Relaxed point defects in Sc3S6AgLi2 (P31m)

Each is one defect in a periodic cell, named by the atoms that it adds and removes. Nearby atoms may have rearranged, and its site needn't be the most stable one. Unless it was free, the lattice is the bulk crystal's, which may come from another functional.

Sc in place of one S atom (Ag6Li12S35Sc19, charge +5), relaxed in r2SCAN:
72
Lattice="9.7598 5.6348 0 0 11.2697 0 0 0 13.1185" pbc="T T T"
Sc 2.266 7.279 0.027
Sc 5.477 5.444 0.116
Sc 5.493 9.137 0.098
Sc 2.227 11.068 0.055
Sc 5.487 12.984 0.055
S 3.259 5.385 1.362
S 6.652 7.31 1.411
S 0.032 11.035 1.367
S 6.792 11.054 1.436
S 9.743 12.813 1.429
S 3.277 13.034 1.399
S 6.584 14.807 1.396
S 3.263 9.184 1.53
Ag 4.639 11.255 2.646
Li 0.951 9.025 2.664
Sc 8.381 11.755 3.455
Li 6.433 3.949 3.796
Ag 3.15 5.701 3.802
Ag 9.688 5.837 3.766
Li 6.499 7.628 3.808
Li 3.245 2.083 3.887
Li 3.308 9.379 4.038
Li 0.157 3.659 4.102
S 0.806 5.81 4.823
S 7.669 9.63 4.866
S 1.128 9.483 5.035
S 1.172 1.966 5.124
S 4.338 3.826 5.112
S 7.533 5.775 5.069
S 4.377 7.6 5.071
S 4.33 11.361 5.082
S 7.53 13.311 5.06
Sc 2.166 7.639 6.542
Sc 5.434 5.743 6.616
Sc 8.692 7.6 6.59
Sc 5.406 9.477 6.573
Sc 2.198 11.324 6.61
Sc 5.403 13.254 6.628
Sc 8.693 15.158 6.56
Sc 2.222 3.772 6.685
Sc 8.701 11.372 6.73
S 0.004 0.104 7.899
S 0.008 3.843 7.939
S 6.536 3.854 7.893
S 3.212 5.753 7.863
S 0.024 7.65 7.901
S 6.544 7.655 7.904
S 3.267 9.451 7.933
S 6.488 11.345 7.898
S 3.27 1.938 7.995
Li 6.5 7.345 10.247
Li 0.154 7.392 10.236
Li 6.555 14.838 10.186
Li 0.065 3.505 10.281
Ag 3.285 5.454 10.256
Li 3.332 9.196 10.319
Ag 6.562 10.948 10.276
Ag 0.112 11.068 10.3
Li 3.333 12.846 10.33
S 7.626 13.045 11.515
S 4.497 3.525 11.566
S 7.558 5.388 11.576
S 1.1 5.406 11.671
S 4.426 7.353 11.708
S 1.173 9.148 11.697
S 7.716 9.146 11.715
S 1.127 1.76 11.757
S 4.392 11.053 11.757
Sc 8.625 11.264 12.806
Sc 2.482 3.586 12.931
Sc 8.613 7.079 12.976
Sc 8.692 14.82 13.108

Sc in place of one S atom (Ag6Li12S35Sc19, charge -1), relaxed in r2SCAN:
72
Lattice="9.7598 5.6348 0 0 11.2697 0 0 0 13.1185" pbc="T T T"
Sc 5.555 9.385 0.049
Sc 8.787 15.12 0.04
Sc 2.277 3.756 0.07
Sc 2.267 7.522 0.081
Sc 8.808 11.289 0.064
Sc 5.58 13.192 0.078
S 3.392 5.641 1.34
S 0.104 3.713 1.406
S 0.124 7.551 1.421
S 3.332 9.447 1.405
S 6.627 11.27 1.355
S 3.321 13.108 1.413
S 6.642 7.518 1.521
S 6.63 15.067 1.539
Ag 0.84 11.158 2.123
Sc 7.935 5.679 2.544
Ag 3.105 5.616 3.737
Ag 6.339 11.258 3.745
Li 3.103 1.854 3.814
Li 3.102 9.401 3.818
Li 9.677 9.381 3.791
Li 9.665 13.164 3.799
Li 6.186 7.811 3.871
Li 6.225 14.778 3.896
S 0.955 1.862 5.034
S 7.354 5.597 4.996
S 4.206 3.678 5.095
S 0.906 5.635 5.075
S 4.196 7.562 5.091
S 0.96 9.389 5.05
S 7.509 9.358 5.082
S 4.168 11.261 5.089
S 7.496 13.16 5.095
Sc 2.014 3.711 6.58
Sc 5.269 5.624 6.613
Sc 2.021 7.535 6.595
Sc 8.569 7.517 6.557
Sc 5.282 9.37 6.635
Sc 2.028 11.256 6.578
Sc 8.571 11.256 6.613
Sc 5.287 13.139 6.641
Sc 8.562 14.987 6.585
S 3.094 5.615 7.892
S 9.613 5.628 7.869
S 6.398 7.489 7.933
S 6.391 11.25 7.908
S 3.114 1.868 7.966
S 6.386 3.764 7.954
S 3.111 9.39 7.968
S 9.627 9.362 7.969
S 9.634 13.144 7.976
Ag 3.392 5.629 10.3
Ag 0.136 11.262 10.27
Ag 6.807 11.3 10.282
Li 0.101 3.771 10.383
Li 0.095 7.539 10.398
Li 6.594 7.538 10.352
Li 3.374 9.372 10.356
Li 3.384 13.19 10.354
Li 6.6 15.009 10.365
S 1.235 1.909 11.637
S 7.637 5.638 11.55
S 1.145 5.651 11.644
S 4.489 11.286 11.557
S 4.486 3.715 11.658
S 4.475 7.564 11.656
S 7.729 9.344 11.666
S 1.24 9.384 11.651
S 7.727 13.22 11.684
Sc 2.464 11.282 12.967
Sc 5.584 5.647 13.102
Sc 8.778 7.466 13.092

Sc in place of one S atom (Ag6Li12S35Sc19, charge +2, atomic moments summing to 0.7 μB), relaxed in r2SCAN:
72
Lattice="9.7598 5.6348 0 0 11.2697 0 0 0 13.1185" pbc="T T T"
Sc 2.377 11.291 0.036
Sc 8.823 11.266 0.049
Sc 2.28 3.759 0.088
Sc 2.297 7.495 0.065
Sc 5.553 9.407 0.079
Sc 5.538 13.133 0.053
S 0.109 3.705 1.415
S 3.406 5.639 1.355
S 0.142 7.493 1.411
S 6.642 11.289 1.352
S 3.396 13.161 1.429
S 6.691 7.5 1.489
S 3.351 9.401 1.464
S 6.775 15.178 1.516
Ag 0.819 10.133 2.223
Sc 8.167 5.762 2.587
Li 3.046 1.854 3.83
Ag 3.092 5.629 3.759
Li 9.649 9.42 3.831
Ag 6.334 11.265 3.75
Li 9.607 13.105 3.83
Li 6.192 7.771 3.879
Li 3.198 9.42 3.902
Li 6.211 14.843 3.881
S 0.943 9.419 4.94
S 0.915 1.899 5.045
S 7.364 5.669 4.955
S 4.188 3.708 5.094
S 0.889 5.651 5.075
S 4.195 7.576 5.096
S 7.48 9.384 5.092
S 4.164 11.299 5.094
S 7.469 13.185 5.08
Sc 8.546 15.015 6.541
Sc 1.992 3.731 6.584
Sc 5.236 5.649 6.604
Sc 2.003 7.553 6.56
Sc 8.557 7.572 6.596
Sc 5.261 9.399 6.644
Sc 2.012 11.299 6.556
Sc 8.547 11.29 6.614
Sc 5.259 13.174 6.637
S 6.388 3.801 7.914
S 9.595 5.636 7.85
S 3.076 5.653 7.885
S 6.371 7.499 7.933
S 3.072 9.412 7.935
S 6.366 11.285 7.911
S 9.619 13.193 7.928
S 3.086 1.884 7.96
S 9.612 9.405 7.971
Ag 0.13 11.26 10.247
Li 0.137 3.782 10.338
Ag 3.431 5.639 10.287
Li 0.161 7.507 10.305
Li 6.624 7.512 10.305
Li 3.387 9.404 10.302
Ag 6.648 11.353 10.295
Li 3.361 13.166 10.33
Li 6.634 15.048 10.299
S 7.695 9.39 11.635
S 1.232 1.884 11.693
S 4.513 3.722 11.68
S 1.17 5.639 11.657
S 7.688 5.64 11.663
S 4.503 7.576 11.68
S 1.269 9.382 11.656
S 4.436 11.296 11.686
S 7.732 13.204 11.669
Sc 8.783 7.605 13.033
Sc 8.866 14.984 13.042
Sc 5.516 5.652 13.105

Sc in place of one S atom (Ag6Li12S35Sc19, charge +4, atomic moments summing to 0.4 μB), relaxed in r2SCAN:
72
Lattice="9.7598 5.6348 0 0 11.2697 0 0 0 13.1185" pbc="T T T"
Sc 2.249 7.311 0.022
Sc 2.224 11.105 0.044
Sc 5.474 5.469 0.1
Sc 5.492 9.173 0.098
Sc 5.493 13.009 0.067
S 3.26 5.438 1.355
S 6.622 7.344 1.416
S 0.044 11.068 1.369
S 3.263 13.057 1.409
S 6.577 14.843 1.403
S 0.003 7.24 1.467
S 3.257 9.211 1.523
S 6.76 11.085 1.462
Li 0.952 9.094 2.632
Ag 4.591 11.249 2.632
Sc 8.449 11.685 3.409
Li 6.46 3.896 3.798
Ag 3.182 5.701 3.789
Ag 9.67 5.823 3.77
Li 6.508 7.616 3.81
Li 3.246 2.07 3.885
Li 0.156 3.553 3.876
Li 3.312 9.349 4.036
S 0.855 5.703 4.865
S 7.687 9.575 4.883
S 1.13 9.447 5.028
S 7.556 13.247 5.045
S 1.166 1.943 5.102
S 4.357 3.805 5.099
S 7.525 5.735 5.069
S 4.385 7.582 5.082
S 4.33 11.337 5.081
Sc 2.164 7.612 6.542
Sc 2.187 3.789 6.62
Sc 5.439 5.713 6.625
Sc 8.692 7.589 6.568
Sc 5.416 9.455 6.575
Sc 2.195 11.311 6.605
Sc 5.402 13.233 6.62
Sc 8.695 15.113 6.552
Sc 8.7 11.336 6.713
S 0.008 3.811 7.943
S 6.543 3.819 7.906
S 3.215 5.724 7.859
S 9.757 5.71 7.878
S 0.023 7.614 7.906
S 6.549 7.627 7.907
S 3.267 9.432 7.929
S 6.49 11.326 7.9
S 3.254 1.939 7.961
Li 6.559 14.852 10.243
Li 0.06 3.54 10.301
Ag 3.299 5.473 10.262
Li 0.118 7.402 10.267
Li 6.506 7.354 10.271
Li 3.325 9.221 10.331
Ag 6.574 11.017 10.291
Ag 0.081 11.096 10.289
Li 3.335 12.896 10.317
S 4.464 3.553 11.603
S 7.574 5.439 11.615
S 1.105 5.458 11.644
S 7.647 13.042 11.587
S 1.137 1.766 11.713
S 4.421 7.391 11.702
S 1.168 9.181 11.691
S 7.687 9.166 11.691
S 4.387 11.087 11.755
Sc 8.686 11.18 12.915
Sc 2.383 3.614 12.986
Sc 8.649 7.187 13.03
Sc 8.684 14.83 13.113

Sc in place of one Li atom (Ag6Li11S36Sc19, charge +2), relaxed in r2SCAN:
72
Lattice="9.7598 5.6348 0 0 11.2697 0 0 0 13.1185" pbc="T T T"
Sc 5.431 5.636 0.041
Sc 2.159 7.53 0.028
Sc 5.408 9.378 0.026
Sc 2.183 11.266 0.028
Sc 5.41 13.159 0.042
Sc 8.667 15.014 0.038
S 3.238 5.628 1.311
S 9.755 5.646 1.311
S 9.757 9.388 1.347
S 6.514 11.269 1.313
S 3.24 1.893 1.38
S 6.504 3.756 1.391
S 6.52 7.513 1.379
S 3.251 9.392 1.383
S 9.747 13.132 1.38
Ag 3.34 5.616 3.716
Li 6.438 7.422 3.749
Ag 6.475 11.303 3.723
Li 3.374 13.128 3.748
Li 9.719 13.255 3.748
Ag 9.715 16.824 3.716
Sc 0.01 3.76 3.773
Li 3.258 9.385 3.759
Li 6.511 15.025 3.784
S 1.102 1.947 5.015
S 1.014 5.625 5.009
S 7.654 9.332 5.011
S 4.358 3.707 5.092
S 7.543 5.652 5.09
S 4.353 7.561 5.078
S 1.128 9.356 5.077
S 4.291 11.259 5.078
S 7.626 13.179 5.091
Sc 5.433 5.621 6.599
Sc 2.188 7.56 6.612
Sc 5.375 9.38 6.608
Sc 2.202 11.235 6.607
Sc 5.432 13.16 6.601
Sc 8.66 15.023 6.595
Sc 2.217 3.73 6.683
Sc 8.637 7.483 6.684
Sc 8.678 11.319 6.685
S 0.003 3.755 7.942
S 3.244 5.655 7.883
S 6.497 11.248 7.884
S 0.025 11.264 7.884
S 0.026 7.526 7.951
S 6.485 7.526 7.95
S 3.255 9.392 7.971
S 3.257 13.119 7.951
S 6.509 15.025 7.952
Ag 0.004 0.005 10.308
Li 6.505 3.756 10.35
Ag 3.236 5.629 10.307
Ag 6.507 11.25 10.309
Li 0.01 7.522 10.368
Li 6.488 7.522 10.367
Li 3.252 9.391 10.398
Li 9.759 9.392 10.361
Li 3.25 13.133 10.368
S 1.104 1.929 11.626
S 4.375 3.712 11.611
S 1.025 5.637 11.623
S 7.527 5.631 11.61
S 4.359 7.554 11.629
S 7.624 9.346 11.624
S 1.109 9.35 11.627
S 4.286 11.276 11.627
S 7.609 13.203 11.613
Sc 2.225 3.747 13.081
Sc 8.633 7.463 13.083
Sc 8.651 11.322 13.086

Sc in place of one Li atom (Ag6Li11S36Sc19, charge +1, atomic moments summing to 0.7 μB), loosely relaxed in r2SCAN:
72
Lattice="9.7598 5.6348 0 0 11.2697 0 0 0 13.1185" pbc="T T T"
Sc 5.431 5.635 0.039
Sc 2.156 7.535 0.029
Sc 5.41 9.385 0.027
Sc 2.183 11.262 0.031
Sc 5.406 13.16 0.043
Sc 8.671 15.018 0.036
S 3.24 5.636 1.311
S 9.756 5.654 1.311
S 9.758 9.391 1.329
S 6.511 11.273 1.318
S 3.235 1.891 1.385
S 6.507 3.757 1.393
S 6.512 7.513 1.384
S 3.254 9.39 1.39
S 9.745 13.135 1.386
Ag 3.355 5.621 3.721
Ag 6.478 11.292 3.735
Ag 9.712 16.828 3.723
Li 6.51 3.76 3.796
Li 6.437 7.421 3.773
Li 3.262 9.379 3.782
Sc 9.752 9.416 3.816
Li 3.364 13.129 3.765
Li 9.732 13.251 3.771
S 1.106 1.923 5.036
S 1.066 5.657 5.029
S 7.6 9.311 5.038
S 4.368 3.698 5.078
S 7.542 5.639 5.084
S 4.365 7.56 5.075
S 1.13 9.358 5.065
S 4.285 11.258 5.067
S 7.622 13.188 5.064
Sc 2.217 3.739 6.648
Sc 5.428 5.623 6.592
Sc 2.168 7.539 6.611
Sc 5.394 9.38 6.61
Sc 2.217 11.206 6.626
Sc 8.686 11.283 6.6
Sc 5.432 13.147 6.612
Sc 8.675 15.002 6.601
Sc 8.633 7.489 6.677
S 0.014 3.752 7.933
S 3.247 5.646 7.891
S 0.026 11.266 7.877
S 6.508 11.268 7.882
S 3.25 13.122 7.943
S 6.511 15.027 7.948
S 6.483 7.512 7.959
S 3.261 9.384 7.978
S 9.757 13.15 7.957
Ag 0.004 0.013 10.3
Ag 3.238 5.635 10.307
Li 0.003 7.527 10.347
Li 9.758 9.4 10.337
Ag 6.499 11.266 10.298
Li 3.252 13.135 10.347
Li 6.506 15.024 10.334
Li 6.485 7.526 10.357
Li 3.251 9.395 10.378
S 1.104 1.931 11.628
S 4.375 3.713 11.613
S 1.025 5.643 11.625
S 7.528 5.635 11.612
S 4.359 7.56 11.636
S 1.107 9.354 11.628
S 7.621 9.351 11.621
S 4.282 11.279 11.632
S 7.608 13.207 11.623
Sc 2.221 3.754 13.087
Sc 8.629 7.474 13.089
Sc 8.652 11.317 13.092

Sc in place of one Ag atom (Ag5Li12S36Sc19, charge +2), loosely relaxed in r2SCAN:
72
Lattice="9.7598 5.6348 0 0 11.2697 0 0 0 13.1185" pbc="T T T"
Sc 2.166 3.75 0.029
Sc 5.434 5.63 0.032
Sc 2.158 7.522 0.032
Sc 8.646 7.558 0.005
Sc 5.419 9.383 0.04
Sc 2.222 11.266 0.005
Sc 8.691 11.263 0.043
Sc 5.409 13.159 0.045
Sc 8.653 14.983 0.001
S 3.254 5.639 1.312
S 6.509 11.275 1.332
S 0.001 0.003 1.392
S 6.514 7.511 1.388
S 3.251 9.397 1.386
S 9.758 9.375 1.388
S 3.24 13.137 1.389
S 9.749 13.155 1.388
S 6.521 15.022 1.388
Ag 3.248 5.622 3.716
Li 6.443 7.6 3.748
Li 3.358 9.384 3.747
Li 9.71 9.498 3.747
Sc 0.004 0.003 3.816
Ag 6.5 11.256 3.753
Li 9.707 13.056 3.751
Li 3.359 13.159 3.75
Li 6.45 14.931 3.751
S 1.069 1.853 4.974
S 7.625 5.632 4.976
S 1.062 9.422 4.975
S 4.366 3.718 5.064
S 1.036 5.643 5.065
S 4.357 7.552 5.07
S 7.626 9.336 5.087
S 4.272 11.274 5.088
S 7.618 13.198 5.096
Sc 2.179 3.778 6.576
Sc 5.405 5.634 6.577
Sc 2.17 7.504 6.577
Sc 5.425 9.397 6.587
Sc 8.675 11.264 6.593
Sc 5.416 13.146 6.593
Sc 8.643 7.567 6.695
Sc 2.226 11.267 6.691
Sc 8.648 14.975 6.689
S 3.236 1.909 7.941
S 0.035 3.76 7.942
S 6.485 3.776 7.942
S 3.251 5.64 7.872
S 9.758 5.639 7.883
S 0.025 7.5 7.945
S 6.479 7.491 7.94
S 3.249 9.358 7.94
S 6.506 11.273 7.888
Ag 3.251 5.629 10.312
Ag 0 11.266 10.304
Ag 6.506 11.267 10.305
Li 3.244 1.888 10.374
Li 0.015 3.753 10.374
Li 6.503 3.768 10.373
Li 0.012 7.515 10.374
Li 6.5 7.501 10.373
Li 3.248 9.38 10.373
S 1.104 1.913 11.646
S 4.368 3.712 11.627
S 1.03 5.64 11.627
S 7.551 5.64 11.642
S 4.364 7.559 11.633
S 7.619 9.35 11.62
S 1.108 9.36 11.641
S 4.287 11.274 11.621
S 7.614 13.191 11.627

Sc in place of one Ag atom (Ag5Li12S36Sc19, charge +1, atomic moments summing to 0.7 μB), loosely relaxed in r2SCAN:
72
Lattice="9.7598 5.6348 0 0 11.2697 0 0 0 13.1185" pbc="T T T"
Sc 2.166 3.756 0.03
Sc 5.429 5.632 0.035
Sc 2.158 7.523 0.036
Sc 8.651 7.551 0.012
Sc 5.417 9.385 0.038
Sc 2.208 11.271 0.014
Sc 8.692 11.267 0.042
Sc 5.406 13.167 0.043
Sc 8.654 14.997 0.009
S 3.252 5.643 1.318
S 6.506 11.281 1.325
S 3.239 1.874 1.394
S -0.001 3.745 1.394
S 9.758 5.643 1.376
S 6.509 7.513 1.392
S 3.249 9.398 1.392
S 9.748 13.159 1.394
S 6.516 15.026 1.393
Ag 3.254 5.607 3.728
Ag 6.5 11.269 3.747
Li 6.443 7.594 3.767
Li 3.351 9.391 3.769
Li 9.724 9.488 3.773
Li 9.706 13.07 3.776
Li 3.351 13.163 3.78
Li 6.453 14.943 3.781
Sc 9.747 5.659 3.855
S 1.11 1.886 4.995
S 7.574 5.611 4.999
S 1.07 9.405 4.997
S 4.373 3.707 5.054
S 1.034 5.65 5.055
S 4.353 7.555 5.058
S 7.621 9.343 5.057
S 4.28 11.267 5.081
S 7.62 13.19 5.093
Sc 2.161 3.744 6.56
Sc 5.442 5.631 6.559
Sc 2.181 7.484 6.592
Sc 8.671 7.517 6.597
Sc 5.439 9.367 6.602
Sc 8.689 11.238 6.607
Sc 5.412 13.153 6.586
Sc 2.225 11.268 6.671
Sc 8.648 14.981 6.675
S 3.241 1.891 7.949
S 0.009 3.753 7.95
S 6.495 3.764 7.95
S 3.255 5.634 7.863
S 0.021 7.504 7.945
S 6.495 7.506 7.945
S 3.246 9.362 7.94
S 0.009 11.261 7.886
S 6.503 11.275 7.879
Li 0.008 3.762 10.347
Ag 3.247 5.641 10.292
Ag 9.752 5.636 10.302
Li 6.496 7.511 10.346
Ag 6.504 11.266 10.296
Li 3.243 1.894 10.357
Li 6.499 3.772 10.36
Li 0.01 7.514 10.358
Li 3.249 9.381 10.356
S 1.104 1.923 11.646
S 4.364 3.719 11.629
S 1.031 5.644 11.633
S 7.54 5.644 11.641
S 4.36 7.561 11.638
S 1.109 9.358 11.641
S 7.618 9.352 11.627
S 4.282 11.278 11.625
S 7.614 13.197 11.63

One Li vacancy (Ag12Li23S72Sc36, charge -1), relaxed in r2SCAN:
143
Lattice="13.0131 0 -6.5593 -6.5066 11.2697 -6.5593 6.5066 11.2697 6.5593" pbc="T T T"
S 6.511 11.266 -11.801
Ag 9.761 5.637 -9.382
Ag 0.01 11.273 -9.384
Ag 6.526 11.327 -9.381
Ag 9.7 16.886 -9.38
Li 6.507 7.52 -9.323
Li 3.257 9.397 -9.328
Li 9.757 9.398 -9.319
Li 3.299 13.185 -9.318
Li 9.709 13.165 -9.316
S 10.87 3.709 -8.054
S 7.533 5.635 -8.055
S 4.362 7.561 -8.051
S 10.869 7.563 -8.052
S 1.114 9.341 -8.053
S -2.221 11.267 -8.054
S 4.287 11.266 -8.059
S 10.877 14.983 -8.058
S 7.615 9.347 -8.049
S 10.789 11.275 -8.047
S 1.117 13.195 -8.046
S 7.631 13.166 -8.005
S 4.336 14.982 -8.005
S 7.556 16.931 -8.005
S 10.872 18.824 -8.046
Sc 5.434 13.179 -6.563
Sc 8.645 15.021 -6.564
Sc 5.444 16.879 -6.563
Sc 11.935 1.914 -6.501
Sc 8.673 3.744 -6.528
Sc 5.44 5.639 -6.525
Sc 11.956 5.611 -6.501
Sc 2.165 7.529 -6.525
Sc 8.677 7.527 -6.527
Sc -1.089 9.384 -6.527
Sc 5.419 9.386 -6.528
Sc 11.919 9.373 -6.527
Sc -4.324 11.272 -6.526
Sc 2.194 11.279 -6.527
Sc 8.681 11.295 -6.516
Sc -1.093 13.166 -6.524
Sc 11.91 13.164 -6.527
Sc 2.193 15.01 -6.516
Sc 11.936 16.903 -6.527
Sc 8.652 18.772 -6.514
Sc 11.917 20.654 -6.528
S 9.752 1.883 -5.168
S 6.508 3.757 -5.169
S 13.014 3.757 -5.186
S 3.254 5.634 -5.242
S 9.754 5.632 -5.241
S 0.001 7.514 -5.168
S 6.509 7.516 -5.169
S 13.021 7.517 -5.168
S -3.252 9.392 -5.168
S 3.255 9.393 -5.172
S 9.765 9.387 -5.168
S 0.007 11.272 -5.243
S 6.494 11.274 -5.24
S 13.009 11.272 -5.245
S -3.254 13.139 -5.167
S 3.267 13.134 -5.163
S 9.766 13.166 -5.163
S -0.002 15.028 -5.17
S 6.508 15.027 -5.167
S 13.014 15.026 -5.172
S 3.264 16.916 -5.24
S 9.765 16.89 -5.237
S 6.489 18.778 -5.163
S 13.01 18.783 -5.169
S 9.764 20.664 -5.169
Li 3.255 1.882 -2.759
Li 0.001 3.757 -2.759
Li 6.517 3.757 -2.76
Ag 3.26 5.625 -2.821
Ag 9.81 5.589 -2.821
Li -0.004 7.513 -2.76
Li 6.513 7.508 -2.763
Li 13.024 7.456 -2.757
Li 3.255 9.394 -2.768
Li 9.764 9.387 -2.768
Li 16.265 9.383 -2.759
Ag -0.004 11.271 -2.821
Ag 6.506 11.261 -2.824
Ag 13.016 11.252 -2.824
Li 3.254 13.146 -2.768
Li 9.761 13.149 -2.768
Li 16.269 13.144 -2.759
Li -0.004 15.026 -2.77
Li 6.508 15.026 -2.77
Li 13.011 15.025 -2.768
Ag 3.25 16.903 -2.823
Ag 9.761 16.904 -2.819
Li -0.007 18.78 -2.764
Li 6.505 18.783 -2.768
Li 3.256 20.659 -2.768
S 1.114 1.923 -1.493
S 4.372 3.709 -1.492
S 1.032 5.639 -1.494
S 7.543 5.638 -1.488
S 4.366 7.564 -1.495
S 10.867 7.561 -1.498
S 1.116 9.346 -1.494
S 7.621 9.346 -1.492
S 14.125 9.339 -1.486
S 4.285 11.271 -1.49
S 10.787 11.272 -1.494
S 17.295 11.266 -1.493
S 1.114 13.198 -1.493
S 7.617 13.194 -1.492
S 14.12 13.194 -1.494
S 4.367 14.98 -1.492
S 10.872 14.979 -1.49
S 1.031 16.904 -1.492
S 7.536 16.905 -1.492
S 4.365 18.828 -1.49
S 1.116 20.611 -1.496
Sc 5.435 5.628 0.032
Sc 2.161 7.521 0.034
Sc 8.674 7.52 0.032
Sc 5.418 9.374 0.034
Sc 11.925 9.367 0.032
Sc 2.18 11.269 0.034
Sc 8.691 11.265 0.034
Sc 15.203 11.269 0.034
Sc 5.415 13.16 0.035
Sc 11.925 13.156 0.033
Sc 2.159 15.015 0.033
Sc 8.669 15.013 0.033
Sc 5.437 16.906 0.034
Sc 2.158 18.797 0.035
Sc 2.136 3.745 0.058
S 3.255 5.64 1.319
S 6.506 11.269 1.319
S 13.013 11.264 1.315
S 3.254 16.906 1.317
S 6.51 7.509 1.391
S 3.254 9.391 1.391
S 9.761 9.391 1.388
S 3.253 13.148 1.392
S 9.76 13.148 1.392
S 6.507 15.026 1.392
Ag 6.505 11.268 3.741
